Relaxed surfaces of Sr2CuIn3 (Cm)

Miller indices refer to the conventional cell with roughly a = 11.6 Å, b = 4.9 Å, c = 8.0 Å, beta = 132.3°. A slab's termination, or an adsorbate's site, needn't be the most stable one. Unless it was free, the lattice is the bulk crystal's, which may come from another functional.

A (20-1) slab (2 Cu, 6 In and 4 Sr atoms), relaxed in RPBE with the first 7 atoms held:
12
Lattice="4.9776 0 0 -2.4888 6.0275 0 0 0 24.8767" pbc="T T F"
Sr 2.489 2.593 6.59
In 0 4.917 6.762
In 0 0.356 7.589
Cu 0 2.932 8.875
In 2.489 3.901 9.741
Sr 2.489 0.379 10.026
Sr 0 2.986 12.351
In 2.489 5.392 12.659
In 2.489 0.84 13.613
Cu 2.489 3.396 14.722
In 0 4.386 15.573
Sr 0 0.858 15.961

A (20-1) slab with O added as an adsorbate (2 Cu, 6 In, 1 O and 4 Sr atoms), relaxed in RPBE with the first 7 atoms held:
13
Lattice="4.9776 0 0 -2.4888 6.0275 0 0 0 24.8767" pbc="T T F"
Sr 2.489 2.593 6.59
In 0 4.917 6.762
In 0 0.356 7.589
Cu 0 2.932 8.875
In 2.489 3.901 9.741
Sr 2.489 0.379 10.026
Sr 0 2.986 12.351
In 2.488 5.44 12.623
In 2.487 0.918 13.654
Cu 2.49 3.486 14.573
In 0.001 4.112 15.541
O 2.489 0.227 15.953
Sr 0 0.625 16.045

A (20-1) slab with O added as an adsorbate (2 Cu, 6 In, 1 O and 4 Sr atoms), relaxed in RPBE with the first 7 atoms held:
13
Lattice="4.9776 0 0 -2.4888 6.0275 0 0 0 24.8767" pbc="T T F"
Sr 0 0.817 6.451
In 0 4.347 6.808
Cu 2.489 3.344 7.679
In 2.489 0.778 8.801
In 2.489 5.347 9.759
Sr 0 2.986 10.026
Sr 2.489 0.379 12.351
In 2.489 3.832 12.656
Cu 0 2.766 13.292
In 0 0.346 14.686
In 0 4.996 15.52
Sr 2.489 2.708 16.233
O 0 3.203 16.598
